Relaxed surfaces of BiCuI4 (P4122)

Miller indices refer to the conventional cell with roughly a = 8.7 Å, c = 12.2 Å. A slab's termination, or an adsorbate's site, needn't be the most stable one. Unless it was free, the lattice is the bulk crystal's, which may come from another functional.

A (102) slab (12 Bi, 12 Cu and 48 I atoms), relaxed in r2SCAN:
72
Lattice="8.7062 0 0 0 21.2748 0 0 0 29.6561" pbc="T T F"
I 6.399 1.736 7.427
I 2.015 12.265 7.357
I 4.53 15.792 8.284
I 8.631 5.322 8.376
I 4.039 5.438 8.487
I 0.133 15.996 8.506
Bi 0.008 10.422 9.03
Bi 6.285 3.809 9.545
Bi 2.589 14.264 9.646
I 2.253 19.54 9.579
I 6.481 19.411 9.659
Cu 6.494 0.702 9.834
I 2.164 8.698 9.829
Cu 1.863 6.063 9.893
I 6.479 8.715 10.008
Cu 2.284 0.534 10.602
Bi 0.072 17.915 10.84
I 0.017 1.662 11.011
I 4.5 12.325 10.986
I 4.454 1.657 11.213
I 0.052 12.325 11.233
I 6.519 15.912 12.215
I 2.214 5.166 12.304
Cu 6.502 13.305 12.259
I 2.269 15.986 12.309
I 6.502 5.257 12.443
Cu 6.576 7.839 12.463
I 0.061 8.821 13.501
I 4.44 8.856 13.53
I 4.249 19.512 13.595
I 8.657 19.528 13.597
Bi 8.656 3.211 13.806
I 6.444 12.421 14.697
Bi 2.527 7.024 14.828
I 2.199 12.477 14.773
Cu 2.11 15.089 14.767
Bi 6.227 17.661 14.828
I 2.199 1.57 14.883
Cu 2.11 20.233 14.889
I 6.444 1.626 14.959
Bi 8.656 10.837 15.85
I 4.44 5.191 16.126
I 4.249 15.81 16.061
I 8.657 15.794 16.059
I 0.061 5.227 16.155
Cu 6.576 6.208 17.193
I 6.502 8.79 17.213
I 2.269 19.336 17.347
Cu 6.502 0.742 17.398
I 2.214 8.881 17.352
I 6.519 19.41 17.441
I 0.052 1.722 18.423
I 4.454 12.39 18.443
I 0.017 12.385 18.645
I 4.5 1.723 18.67
Bi 0.072 17.407 18.816
Cu 2.284 13.513 19.055
I 6.479 5.333 19.648
I 2.164 5.349 19.827
Cu 1.863 7.984 19.764
Cu 6.494 13.345 19.822
I 6.481 15.912 19.997
Bi 2.589 21.058 20.01
Bi 6.285 10.238 20.112
I 2.253 15.782 20.077
Bi 0.008 3.626 20.626
I 0.133 19.326 21.15
I 4.039 8.609 21.169
I 8.631 8.725 21.28
I 4.53 19.53 21.372
I 6.399 12.311 22.229
I 2.015 1.782 22.299

A (210) slab (12 Bi, 12 Cu and 48 I atoms), relaxed in r2SCAN with the first 28 atoms held:
72
Lattice="12.224 0 0 0 19.4676 0 0 0 26.3512" pbc="T T F"
I 6.153 10.8 11.124
I 6.071 1.113 11.218
I 12.183 10.567 11.24
I 0.041 0.881 11.334
I 3.097 3.788 12.11
I 3.12 13.549 12.16
Cu 1.528 18.384 12.166
I 9.127 3.904 12.342
Cu 10.696 8.724 12.312
I 9.104 13.614 12.291
Bi 0 13.314 12.359
Bi 3.056 6.657 12.862
I 6.176 6.856 13.097
I 12.16 6.725 13.163
I 6.048 16.636 13.189
I 0.064 16.505 13.254
Bi 9.168 16.704 13.489
Bi 6.112 10.047 13.992
Cu 4.584 14.637 14.039
I 3.015 19.457 14.009
I 2.992 9.747 14.061
I 9.209 0.105 14.242
Cu 7.64 4.977 14.186
I 9.232 9.812 14.192
I 6.153 3.013 15.017
I 12.183 2.78 15.133
I 6.071 12.794 15.111
I 0.041 12.561 15.228
I 6.149 18.542 7.222
I 12.163 18.37 7.292
I 3.129 2.026 8.148
I 3.143 11.741 8.148
I 9.068 11.865 8.235
I 9.252 2.076 8.304
Bi 0.115 1.669 8.539
I 0.06 4.828 8.977
Cu 11.298 16.804 9.059
I 6.061 4.914 9.184
I 12.177 14.46 9.197
Bi 3.157 14.334 9.262
I 6.201 14.602 9.257
Bi 8.982 4.954 9.662
Cu 4.634 2.901 10.042
I 2.982 7.709 10.039
Bi 6.062 17.826 9.955
I 2.973 17.605 10.148
Cu 7.831 12.57 10.229
I 9.211 7.899 10.341
Cu 2.094 5.379 10.388
I 9.261 17.623 10.365
I 3.149 5.738 15.986
I 3.099 15.463 16.011
Cu 8.206 17.982 15.963
Cu 1.719 10.791 16.122
I 9.085 5.756 16.203
Cu 10.746 0.992 16.309
I 9.094 15.652 16.312
Bi 12.174 5.535 16.396
Bi 2.87 18.407 16.69
I 0.089 8.759 17.094
Bi 9.269 9.027 17.089
I 6.065 8.901 17.154
I 12.173 18.447 17.167
Cu 5.186 6.557 17.293
I 6.172 18.533 17.374
Bi 6.227 2.225 17.812
I 3.14 1.817 18.047
I 2.956 11.496 18.117
I 9.241 1.867 18.203
I 9.255 11.62 18.204
I 0.037 4.819 19.129
I 6.051 4.991 19.059
